Relaxed structures: amorphous SiO2/HfO2 with an oxide layer of 75% Th and 25% Zr

Each slab has the added oxide between SiO2 below and HfO2 above. Learned potentials melted, quenched and relaxed it. DFT then relaxed only its middle, for up to 12 steps.

A slab (Hf24O112Si24Th6Zr2), relaxed in r2SCAN:
168
Lattice="10.5 0 0 0 10.5 0 0 0 30" pbc="T T F"
O 1.109 0.936 5.53
O 3.78 10.468 5.452
O 9.047 0.356 5.741
O 6.567 9.819 5.71
O 8.426 7.992 5.869
Si 2.573 0.771 6.211
Si 8.095 9.594 6.242
Si 10.237 1.318 6.365
O 10.096 2.97 6.375
O 6.473 6.124 6.367
Si 5.128 10.182 6.375
O 3.135 2.263 6.55
O 8.878 5.301 6.614
Si 7.968 6.648 6.724
O 5.051 3.951 6.895
O 5.435 1.147 7.057
Si 4.541 2.48 7.346
Si 9.962 4.317 7.338
O 4.681 8.892 7.261
Si 5.628 5.337 7.518
O 0.673 5.413 7.617
O 2.347 10.496 7.647
O 10.433 0.871 7.92
O 8.275 9.634 7.855
O 2.32 7.533 8.036
O 4.578 6.407 8.126
O 7.896 7.128 8.293
Si 3.906 7.888 8.274
Si 0.96 6.769 8.511
O 10.276 7.886 8.499
O 6.603 4.826 8.716
Si 1.273 0.52 8.751
O 9.624 3.639 8.784
Si 8.754 8.41 8.807
O 4.354 2.448 8.952
O 1.823 1.893 9.441
O 3.866 8.505 9.758
O 1.376 9.85 9.868
Si 3.333 1.906 10.091
O 1.176 6.336 10.068
Si 6.886 5.17 10.237
O 8.483 8.9 10.325
Si 9.49 3.774 10.372
O 3.678 0.401 10.559
O 8.465 5.017 10.643
Si 2.847 9.499 10.575
O 6.46 6.648 10.72
O 8.851 2.45 11.03
O 6.047 4.056 11.074
O 0.333 4.152 11.194
O 3.383 2.795 11.403
Si 1.2 5.525 11.456
O 2.749 5.215 11.926
Si 8.391 9.264 11.909
O 2.53 8.875 11.995
O 8.066 0.34 12.257
Si 6.317 6.96 12.312
Si 8.476 1.904 12.526
O 7.211 8.307 12.605
O 9.79 8.858 12.591
Si 3.17 3.772 12.655
Si 6.141 4.04 12.683
O 0.595 6.236 12.764
O 4.841 7.07 12.805
O 6.913 5.505 13.025
O 7.142 2.807 13.107
O 4.674 3.955 13.336
O 9.58 2.352 13.606
O 2.039 3.396 13.692
Th 2.864 7.534 13.673
Th 9.348 5 13.937
Si 9.838 8.551 14.207
O 9.149 7.096 14.515
O 4.118 9.148 14.58
O 0.883 8.678 14.722
O 2.93 1.065 14.949
O 8.807 9.594 14.878
Si 4.047 0.027 15.427
O 5.617 0.532 15.512
Th 1.069 2.199 15.452
O 0.262 4.554 15.523
O 7.932 4.472 15.618
O 5.909 6.857 15.716
Th 6.911 8.83 15.784
O 2.558 6.95 15.946
Th 7.216 2.121 16.286
O 9.425 1.943 16.49
O 2.356 3.632 16.788
Zr 1.481 5.5 16.834
Zr 1.478 8.811 16.817
O 0.627 0.082 16.859
O 5.791 3.756 16.923
Hf 6.8 5.591 16.872
O 3.574 10.024 16.925
O 0.272 7.201 17.118
O 7.732 10.434 17.172
O 7.928 7.413 17.299
Hf 9.444 0.437 18.101
Th 4.04 3.541 18.439
O 7.976 2.215 18.545
O 5.415 1.548 18.599
O 2.795 1.637 18.643
O 0.176 5.184 18.648
O 8.101 5.189 18.616
O 2.788 5.654 18.56
O 5.481 5.745 18.627
O 2.528 8.6 18.649
Hf 9.399 7.034 18.678
O 5.307 8.803 18.814
O 10.216 9.016 18.764
Hf 4.015 0.035 18.919
O 0.073 1.995 18.897
Hf 9.341 3.61 19.242
Hf 4.03 7.182 19.247
O 7.88 0.038 19.944
O 7.85 7.292 20.106
Hf 6.721 1.809 20.188
Hf 1.535 1.764 20.277
O 2.568 3.623 20.293
Hf 1.519 5.365 20.31
Hf 6.734 5.369 20.276
Hf 1.227 8.908 20.302
Hf 6.718 8.961 20.31
O 2.661 10.445 20.444
O 5.418 3.659 20.508
O 7.914 3.623 20.649
O 0.076 7.065 20.575
O 5.377 0.14 20.742
O 2.652 7.089 20.689
O 0.187 0.134 20.785
O 0.108 3.716 20.805
O 5.368 7.068 20.801
O 1.264 1.871 22.39
O 6.517 1.871 22.395
O 1.267 5.367 22.388
O 6.516 5.373 22.396
O 1.266 8.868 22.39
O 6.52 8.868 22.394
O 3.992 1.874 22.592
O 9.237 1.872 22.583
O 3.99 5.375 22.59
O 9.239 5.375 22.583
O 3.989 8.876 22.592
O 9.241 8.872 22.584
Hf 5.105 0.124 22.883
Hf 10.354 0.124 22.872
Hf 5.106 3.625 22.88
Hf 10.354 3.623 22.869
Hf 5.104 7.126 22.882
Hf 10.356 7.123 22.87
Hf 2.518 1.872 23.976
Hf 7.771 1.871 23.977
Hf 2.518 5.371 23.976
Hf 7.773 5.373 23.977
Hf 2.516 8.872 23.977
Hf 7.773 8.87 23.977
O 1.225 0.122 24.345
O 1.224 3.623 24.344
O 1.224 7.123 24.345
O 3.665 0.124 24.407
O 6.479 0.122 24.352
O 8.92 0.122 24.399
O 3.666 3.623 24.404
O 6.478 3.625 24.353
O 8.919 3.623 24.396
O 3.664 7.123 24.405
O 6.477 7.128 24.352
O 8.921 7.121 24.401

A slab (Hf24O112Si24Th6Zr2), relaxed in r2SCAN:
168
Lattice="10.5 0 0 0 10.5 0 0 0 30" pbc="T T F"
O 0.8 4.905 5.416
O 2.121 7.28 5.4
O 3.674 9.359 5.706
O 4.831 1.484 5.81
O 0.813 2.128 5.762
O 10.127 7.461 5.771
O 3.021 3.514 5.877
Si 0.868 6.426 5.984
O 6.137 9.443 6.041
Si 1.425 3.586 6.165
O 0.05 10.174 6.175
Si 4.831 10.38 6.284
Si 3.241 7.932 6.372
Si 4.372 2.923 6.566
O 5.405 4.219 6.55
O 4.287 6.705 6.557
Si 9.913 8.779 6.725
O 6.742 6.724 6.793
Si 0.687 0.964 6.912
Si 6.857 8.357 7.037
O 8.355 8.876 6.955
Si 5.452 5.758 7.164
O 1.055 6.288 7.603
O 2.126 0.716 7.654
O 1.073 3.748 7.74
O 2.691 8.242 7.89
O 4.603 10.493 7.877
O 10.264 1.556 8.135
O 4.023 2.496 8.109
O 0.096 8.623 8.187
Si 3.498 0.993 8.507
Si 1.317 7.613 8.493
O 6.269 8.581 8.523
O 5.309 5.519 8.77
Si 0.381 2.865 8.895
O 9.605 3.673 9.44
O 7.495 4.968 9.874
O 3.454 0.854 10.093
O 1.402 7.423 10.06
Si 6.238 8.475 10.144
O 1.331 2.661 10.217
Si 8.236 3.595 10.245
Si 6.005 5.474 10.184
O 7.397 2.239 10.307
O 4.958 9.33 10.601
O 6.018 6.974 10.786
O 7.685 8.922 10.761
O 1.865 5.102 10.981
O 5.286 4.427 11.179
Si 3.968 10.401 11.303
Si 1.292 6.548 11.395
Si 1.714 3.588 11.508
O 8.524 3.774 11.863
O 10.236 6.306 11.861
O 2.651 10.001 12.132
O 3.133 3.265 12.22
Si 8.507 9.031 12.176
O 10.117 9.127 12.158
O 4.912 0.685 12.408
Th 6.957 1.771 12.512
Si 4.441 4.195 12.565
O 2.005 7.301 12.599
O 0.547 3.512 12.663
O 7.875 10.288 12.932
O 8.201 7.549 13.024
Si 9.523 3.764 13.132
O 4.221 5.607 13.267
Si 9.573 6.635 13.301
O 5.029 8.594 13.263
Zr 1.346 9.038 13.307
O 5.46 3.353 13.527
O 9.199 5.163 13.918
O 8.894 2.527 13.956
Th 5.783 6.883 14.171
Hf 4.727 10.263 14.343
O 10.48 7.409 14.385
O 6.395 1.204 14.754
O 2.898 9.407 14.887
O 0.423 9.921 15.011
O 3.617 1.362 15.109
O 5.686 8.963 15.667
Th 5.183 2.977 15.947
O 5.793 5.405 15.873
Hf 2.043 0.378 16.049
O 0.648 1.96 15.958
Th 8.539 1.685 16.071
O 7.687 7.38 16.165
O 3.246 3.955 16.337
O 8.236 9.838 16.255
O 7.535 3.553 16.502
Th 10.073 8.345 16.463
Si 6.989 8.817 16.57
Hf 1.491 3.517 16.933
O 0.372 5.103 16.939
O 6.538 1.267 17.461
O 0.992 9.766 17.54
O 3.521 0.488 17.562
Th 7.194 5.534 17.723
O 6.689 8.875 18.151
O 9.404 7.034 18.309
O 5.263 6.765 18.45
O 1.433 1.994 18.457
O 5.303 4.132 18.509
O 9.057 1.559 18.588
O 2.021 6.881 18.659
O 2.059 4.372 18.814
O 9.018 4.373 18.808
O 9.117 9.585 18.774
Hf 0.209 5.571 18.94
Hf 7.304 0.268 18.95
Si 3.747 0.358 19.13
Hf 3.711 5.707 19.075
Zr 0.244 0.357 19.151
O 5.102 10.107 19.623
O 2.514 10.016 19.823
O 3.794 1.828 19.935
Hf 5.733 8.109 19.99
O 7.345 6.939 20.075
Hf 1.896 2.921 20.233
Hf 8.918 2.981 20.22
Hf 5.562 3.125 20.243
Hf 8.981 8.109 20.193
O 7.094 1.783 20.278
Hf 1.886 8.11 20.278
O 0.205 6.969 20.523
O 3.805 7.296 20.466
O 0.209 1.772 20.656
O 7.203 4.233 20.722
O 0.275 4.282 20.662
O 3.804 4.396 20.701
O 0.233 9.477 20.716
O 7.339 9.458 20.708
O 2.002 3.149 22.344
O 9.001 3.145 22.348
O 5.5 3.15 22.346
O 2.002 8.397 22.36
O 5.5 8.398 22.36
O 9.001 8.394 22.358
O 2.002 0.423 22.547
O 5.505 0.423 22.549
O 2.001 5.675 22.545
O 5.507 5.675 22.55
O 9.004 5.673 22.546
O 9.002 0.417 22.552
Hf 0.252 4.56 22.83
Hf 3.753 4.563 22.83
Hf 7.255 4.561 22.833
Hf 0.254 9.808 22.843
Hf 3.752 9.81 22.843
Hf 7.251 9.808 22.845
Hf 2.003 1.899 23.929
Hf 5.503 1.899 23.93
Hf 9.003 1.894 23.932
Hf 2.003 7.142 23.939
Hf 5.504 7.144 23.941
Hf 9.004 7.141 23.939
O 0.255 3.189 24.301
O 3.749 3.191 24.301
O 7.249 3.187 24.303
O 0.253 8.436 24.315
O 3.751 8.436 24.315
O 7.248 8.435 24.317
O 7.253 0.749 24.365
O 0.253 0.75 24.362
O 3.753 0.752 24.36
O 0.252 5.995 24.361
O 3.753 5.996 24.359
O 7.258 5.994 24.363

A slab (Hf24O112Si24Th6Zr2), relaxed in r2SCAN:
168
Lattice="10.5 0 0 0 10.5 0 0 0 30" pbc="T T F"
O 8.537 1.519 5.388
O 7.627 9.33 5.425
O 7.318 6.586 5.49
O 9.685 7.836 5.621
O 0.241 3.421 5.731
O 8.149 4.062 5.663
O 1.026 5.926 5.895
Si 9.214 2.897 6.048
O 5.529 4.662 6.035
Si 7.677 0.293 6.119
Si 8.112 7.9 6.055
Si 7.079 5.138 6.225
O 2.837 4.144 6.282
Si 1.261 4.443 6.532
Si 0.442 7.311 6.473
O 6.146 0.677 6.553
O 1.574 8.473 6.739
Si 4.309 4.074 6.961
O 4.557 2.524 7.273
O 8.451 0.153 7.537
O 9.367 2.627 7.645
O 7.882 7.853 7.676
O 7.405 5.312 7.817
Si 5.653 1.527 7.872
O 10.353 6.924 7.924
O 3.285 7.091 8.037
Si 2.449 8.462 8.123
O 0.984 4.418 8.152
Si 8.473 1.536 8.405
O 4.376 4.827 8.396
O 7.002 2.208 8.475
O 3.362 9.729 8.471
Si 7.291 6.694 8.665
O 5.745 7.101 8.813
Si 4.351 6.326 8.972
O 5.213 0.684 9.168
Si 0.151 7.481 9.443
O 1.556 8.273 9.44
Si 3.752 0.235 9.671
O 2.82 1.544 9.661
Si 0.294 4.49 9.654
O 8.83 1.044 9.895
O 9.746 8.794 9.944
O 9.281 4.026 10.041
O 8.16 6.646 10.017
O 0.38 6.059 10.219
O 1.198 3.405 10.46
O 0.638 0.626 10.598
O 4.006 6.095 10.555
Si 9.743 10.31 10.561
Si 1.688 1.901 10.77
O 3.758 10.055 11.149
O 6.401 5.295 11.321
Si 7.592 6.408 11.511
Si 4.829 5.492 11.822
Th 8.499 3.067 11.915
O 8.884 10.191 11.927
O 6.941 7.801 11.992
O 2.277 1.848 12.252
O 5.057 1.406 12.438
O 4.389 4.062 12.43
Si 4.211 0.028 12.65
O 8.588 5.827 12.653
O 10.23 2.706 12.892
O 4.809 6.656 12.972
Si 5.174 2.83 13.226
Si 5.859 7.897 13.2
O 5.224 9.348 13.181
O 0.587 9.955 13.247
O 6.738 3.207 13.261
Si 9.497 9.873 13.411
O 3.231 0.1 13.946
Th 1.14 1.416 14.093
O 8.932 8.524 14.093
O 9.037 0.63 14.34
Hf 8.665 6.589 14.604
O 6.606 7.544 14.605
O 4.502 2.59 14.69
O 9.263 4.497 15.092
O 1.776 3.915 15.539
O 10.273 6.907 15.801
O 6.235 10.431 15.836
O 7.276 5.608 15.888
Th 4.149 10.415 16.139
Hf 3.556 3.418 16.205
Si 8.052 4.192 16.158
O 4.353 5.194 16.229
O 0.177 10.006 16.153
O 2.337 1.481 16.254
Zr 5.526 6.697 16.315
O 4.193 8.176 16.289
O 7.218 2.843 16.39
Th 8.306 10.252 16.354
Th 0.445 4.972 16.938
Hf 0.503 8.312 17.242
O 9.482 1.46 17.404
O 8.739 8.292 17.545
O 2.256 9.537 17.461
O 8.793 4.335 17.609
O 2.023 6.892 17.606
Zr 0.964 0.911 17.692
O 4.057 2.829 18.05
O 5.65 7.117 18.247
Hf 7.931 2.415 18.329
O 0.794 3.156 18.304
Hf 3.541 8.109 18.402
O 4.694 9.838 18.536
O 7.169 0.62 18.777
O 10.41 6.619 18.763
O 10.473 9.707 18.781
O 6.413 3.35 19.407
O 1.82 1.094 19.548
Hf 8.838 7.705 19.504
O 3.765 6.475 19.69
Hf 4.33 3.165 19.946
O 8.88 3.053 19.988
O 2.24 8.562 20.025
O 7.715 5.977 20.126
O 7.152 8.571 20.069
Hf 5.872 10.197 20.066
Hf 0.634 2.983 20.324
O 2.499 3.979 20.325
Hf 5.735 6.834 20.294
Th 1.631 6.334 20.388
Hf 0.942 10.03 20.508
O 4.887 1.422 20.852
Hf 7.473 4.121 20.864
O 5.31 4.841 20.992
O 10.446 4.827 21.021
O 10.154 8.323 20.979
O 4.878 8.511 20.985
O 10.35 1.266 21.079
O 1.06 3.137 22.632
O 6.307 3.142 22.612
O 1.058 6.642 22.635
O 6.305 6.646 22.614
O 1.06 10.144 22.634
O 6.305 10.153 22.61
O 3.778 3.145 22.816
O 9.032 3.139 22.82
O 3.776 6.646 22.812
O 9.033 6.643 22.822
O 3.776 10.146 22.814
O 9.032 10.142 22.818
Hf 4.895 1.396 23.094
Hf 10.15 1.391 23.114
Hf 4.894 4.896 23.095
Hf 10.147 4.891 23.117
Hf 4.893 8.397 23.093
Hf 10.148 8.394 23.117
Hf 2.314 3.142 24.214
Hf 7.555 3.14 24.201
Hf 2.315 6.643 24.215
Hf 7.556 6.644 24.201
Hf 2.314 10.143 24.215
Hf 7.556 10.144 24.199
O 1.019 1.395 24.591
O 3.464 1.392 24.632
O 6.263 1.4 24.571
O 8.705 1.39 24.633
O 1.018 4.893 24.591
O 3.462 4.895 24.63
O 6.262 4.897 24.568
O 8.702 4.89 24.632
O 1.019 8.395 24.592
O 3.463 8.393 24.631
O 6.263 8.403 24.564
O 8.703 8.394 24.634

A slab (Hf24O112Si24Th6Zr2), relaxed in r2SCAN:
168
Lattice="10.5 0 0 0 10.5 0 0 0 30" pbc="T T F"
O 0.289 7.352 5.44
O 8.168 8.371 5.439
O 7.539 0.433 5.599
O 8.546 5.795 5.648
O 2.95 8.216 5.645
O 5.524 9.154 5.57
O 7.878 3.098 5.974
Si 9.219 7.242 5.973
Si 7.068 9.426 6.04
O 3.415 0.221 6.301
O 10.325 4.081 6.345
Si 4.06 9.236 6.3
O 9.895 1.526 6.367
Si 1.636 7.568 6.367
Si 8.265 1.59 6.476
O 1.94 2.366 6.494
Si 8.732 4.411 6.467
Si 0.412 2.685 6.91
O 2.099 6.208 7.14
Si 2.875 1.327 7.345
O 9.375 7.399 7.591
O 1.203 8.597 7.557
O 7.112 9.356 7.673
O 4.313 8.902 7.851
O 4.19 2.051 7.991
O 8.316 4.594 8.011
O 7.849 1.303 8.055
O 9.588 9.929 8.304
Si 10.303 8.498 8.354
O 1.874 0.763 8.535
O 0.317 2.795 8.539
O 5.764 4.244 8.54
O 3.12 4.274 8.565
Si 2.657 5.803 8.614
Si 8.041 10.284 8.64
Si 4.426 3.384 8.893
O 3.954 6.67 9.07
Si 7.292 4.193 9.195
Si 4.026 8.265 9.301
Si 1.022 1.786 9.604
O 1.498 6.119 9.676
O 7.758 2.803 9.947
O 0.024 8.186 9.94
O 2.618 8.554 10.076
O 7.525 10.022 10.141
O 5.196 8.746 10.267
O 7.416 5.267 10.417
O 10.175 1.452 10.484
O 4.435 3.166 10.476
Si 1.406 7.538 10.47
O 2.043 2.336 10.765
Si 8.871 2.291 11.061
Si 6.489 9.192 11.101
Si 3.194 3.216 11.521
O 7.223 7.858 11.66
O 9.145 3.744 11.804
O 2.545 4.669 11.863
Si 7.791 4.657 11.884
O 1.45 7.142 12.041
O 8.276 1.332 12.181
O 6.481 3.839 12.382
O 6.041 9.983 12.441
O 2.491 10.383 12.744
Si 2.24 5.935 12.835
O 4.005 2.765 12.87
O 8.111 5.813 12.972
Si 7.425 7.267 13.161
O 3.688 6.534 13.292
Si 5.445 3.287 13.49
Th 7.909 0.109 13.93
O 0.788 2.771 13.86
Zr 1.294 0.874 14.001
O 6 7.105 13.955
O 8.375 8.252 13.987
Th 4.096 9.638 13.999
O 1.35 5.668 14.14
O 10.208 10.141 14.095
O 6.131 2.108 14.331
O 5.13 4.576 14.461
Si 4.771 6.152 14.459
O 3.072 0.839 15.005
O 2.399 8.454 15.034
Th 0.126 7.932 15.109
Zr 0.225 4.191 15.164
O 6.027 10.148 15.29
O 8.989 3.324 15.724
O 9.706 5.909 15.675
O 4.264 6.533 15.937
O 0.837 0.922 16.247
O 8.094 0.876 16.163
Hf 6.059 1.591 16.363
O 7.194 7.169 16.72
O 4.217 2.267 16.751
O 9.57 8.917 16.761
O 3.9 9.727 16.918
Hf 2.739 0.892 17.039
Hf 9.666 1.801 16.979
O 0.746 3.495 16.995
Hf 3.22 7.913 17.016
O 6.485 3.398 17.082
Th 7.908 5.168 17.076
O 1.267 7.768 17.28
Th 7.382 9.096 17.653
O 6.173 0.608 18.18
Th 4.435 3.954 18.355
O 9.546 0.321 18.501
Hf 0.224 9.053 18.522
O 6.01 5.544 18.585
O 1.887 10.287 18.623
O 2.711 2.231 18.739
O 9.229 2.82 18.719
O 2.297 5.047 18.746
O 9.607 5.459 18.657
Hf 0.553 4.033 18.996
O 3.652 7.435 18.955
O 8.931 8.253 19.247
O 6.216 8.491 19.501
O 5.368 2.739 19.874
O 0.81 7.775 20.025
Hf 5.789 0.899 20.133
Hf 2.183 1.038 20.231
Hf 9.447 1.37 20.23
Hf 2.388 6.489 20.171
Hf 5.822 6.712 20.17
Hf 9.47 6.663 20.274
O 0.682 2.542 20.36
O 0.441 0.037 20.749
O 4.003 0.196 20.723
O 7.668 0.473 20.72
O 0.599 5.317 20.74
O 4.151 5.534 20.745
O 7.621 5.886 20.728
O 2.349 1.407 22.391
O 5.846 1.404 22.39
O 9.349 1.402 22.39
O 2.342 6.655 22.386
O 5.848 6.653 22.388
O 9.351 6.652 22.388
O 2.347 4.129 22.581
O 5.849 4.127 22.581
O 9.348 4.124 22.577
O 2.349 9.381 22.582
O 5.848 9.377 22.58
O 9.348 9.377 22.579
Hf 0.597 5.247 22.87
Hf 4.098 5.245 22.869
Hf 7.6 5.244 22.87
Hf 0.599 10.497 22.873
Hf 4.099 10.498 22.874
Hf 7.599 10.495 22.872
Hf 2.347 2.662 23.974
Hf 5.848 2.66 23.973
Hf 9.348 2.66 23.972
Hf 2.346 7.91 23.97
Hf 5.848 7.91 23.97
Hf 9.348 7.909 23.971
O 0.598 1.369 24.345
O 4.099 1.37 24.346
O 7.598 1.368 24.342
O 0.597 6.618 24.344
O 4.094 6.62 24.337
O 7.6 6.618 24.34
O 0.596 3.811 24.399
O 4.097 3.811 24.399
O 7.599 3.81 24.4
O 0.597 9.06 24.4
O 4.098 9.06 24.399
O 7.597 9.059 24.399

A slab (Hf24O112Si24Th6Zr2), relaxed in r2SCAN:
168
Lattice="10.5 0 0 0 10.5 0 0 0 30" pbc="T T F"
O 8.62 4.161 5.407
O 5.714 4.137 5.6
O 0.747 5.16 5.565
O 2.702 7.331 5.693
O 5.277 7.773 5.879
O 3.892 2.138 6.027
O 7.341 6.293 6.016
Si 7.195 4.681 6.078
Si 10.064 4.243 6.227
O 3.81 9.864 6.205
O 3.202 4.806 6.316
Si 2.022 5.938 6.282
Si 4.367 3.67 6.45
Si 3.845 8.242 6.447
O 0.061 2.708 6.576
Si 6.628 7.547 6.733
O 7.486 8.92 6.665
O 9.301 0.423 6.846
Si 3.911 0.792 6.985
Si 8.727 9.537 7.497
O 7.202 4.192 7.616
O 9.757 8.275 7.579
Si 9.943 1.676 7.7
O 9.688 4.899 7.678
O 1.394 6.51 7.665
O 2.667 0.768 7.996
O 5.21 1.019 7.981
O 4.679 3.568 8.039
O 3.847 7.892 8.051
O 6.277 7.185 8.3
Si 0.535 7.675 8.385
Si 8.517 4.153 8.535
O 1.433 8.998 8.629
O 8.979 2.593 8.652
O 0.371 0.977 8.832
O 8.257 10.079 8.947
Si 1.675 0.043 9.033
Si 5.148 2.332 8.968
Si 4.896 7.31 9.158
O 6.503 2.524 9.832
O 8.037 5.066 9.816
O 0.268 6.86 9.78
O 5.138 5.915 9.951
O 3.996 2.112 10.098
O 4.801 8.493 10.223
O 2.187 0.223 10.535
Si 6.62 5.605 10.646
Si 8.273 9.966 10.567
O 9.045 8.658 11.1
O 9.059 0.746 11.154
Si 3.371 1.121 11.221
O 6.787 9.896 11.208
Th 0.274 5.236 11.282
Si 6.76 2.947 11.412
O 7.156 6.894 11.434
Si 5.314 9.25 11.548
O 8.368 3.201 11.6
O 6.138 4.412 11.598
O 4.406 0.05 11.807
O 0.317 2.852 11.777
Si 9.425 2.051 12.025
Si 8.443 7.614 12.214
O 9.583 6.48 12.437
O 2.831 1.944 12.464
O 6.297 1.908 12.497
O 1.805 4.969 12.88
O 5.178 8.389 12.863
O 7.929 8.339 13.539
O 9.436 1.661 13.604
Th 1.387 2.336 13.986
O 7.419 5.405 14.014
O 4.272 5.776 14.005
Th 6.98 0.733 14.249
Si 2.778 5.268 14.181
Th 6.051 7.187 14.586
O 2.856 3.788 14.946
O 2.235 0.456 14.968
O 1.878 6.233 15.176
O 5.951 9.498 15.155
O 4.987 1.418 15.268
O 7.271 2.856 15.31
Si 7.663 4.492 15.279
Hf 4.047 10.068 15.385
O 3.653 8.061 15.674
O 9.169 4.304 15.862
O 8.31 0.486 16.142
O 0.441 2.014 16.233
O 6.579 5.03 16.405
Si 2.766 6.892 16.373
Hf 9.033 2.394 16.526
O 7.542 7.663 16.517
Th 4.653 3.425 16.578
O 0.304 9.484 16.625
O 3.8 5.73 16.911
Zr 8.9 9.087 16.945
Zr 1.553 0.465 16.995
O 3.566 10.249 17.215
O 3.067 2.241 17.561
O 1.972 7.215 17.788
O 8.564 2.413 18.415
Th 7.266 6.256 18.443
O 9.329 7.633 18.464
O 5.622 2.177 18.562
O 5.256 4.727 18.695
O 5.335 7.385 18.725
O 8.664 10.098 18.684
O 9.254 4.999 18.751
O 1.962 4.913 18.911
O 5.629 10.178 18.933
O 1.921 0.15 18.984
Hf 3.925 0.902 18.969
Hf 3.719 6.138 19.031
Hf 0.352 6.218 19.035
Hf 7.229 0.979 19.245
O 0.258 2.574 20.17
O 3.656 2.473 20.305
Hf 5.522 3.599 20.335
Hf 9.047 3.614 20.264
O 0.472 7.729 20.322
O 3.45 7.781 20.252
O 7.323 7.777 20.276
Hf 5.456 8.72 20.295
Hf 9.077 8.893 20.316
Hf 1.916 3.564 20.397
Hf 1.915 9.192 20.4
O 7.27 2.425 20.625
O 7.195 4.942 20.626
O 3.821 5.025 20.799
O 0.228 5.067 20.812
O 3.788 10.247 20.776
O 0.143 10.163 20.877
O 7.342 10.242 20.853
O 1.989 3.836 22.441
O 5.488 3.841 22.439
O 8.996 3.835 22.441
O 1.993 9.085 22.449
O 5.492 9.089 22.447
O 9.001 9.084 22.45
O 1.988 1.113 22.644
O 5.49 1.115 22.639
O 8.993 1.111 22.643
O 1.991 6.363 22.642
O 5.492 6.367 22.634
O 8.993 6.364 22.639
Hf 0.242 -0.001 22.935
Hf 3.739 0.001 22.931
Hf 7.24 0.002 22.931
Hf 0.242 5.25 22.927
Hf 3.742 5.253 22.923
Hf 7.241 5.254 22.922
Hf 1.989 2.59 24.029
Hf 5.489 2.591 24.023
Hf 8.991 2.588 24.027
Hf 1.992 7.836 24.033
Hf 5.494 7.837 24.029
Hf 8.995 7.835 24.032
O 0.24 3.884 24.403
O 3.739 3.885 24.398
O 7.238 3.884 24.393
O 7.242 6.691 24.45
O 0.245 9.131 24.412
O 3.741 9.133 24.405
O 7.243 9.133 24.403
O 0.239 1.442 24.457
O 3.74 1.445 24.453
O 7.238 1.444 24.451
O 0.241 6.689 24.455
O 3.745 6.69 24.451
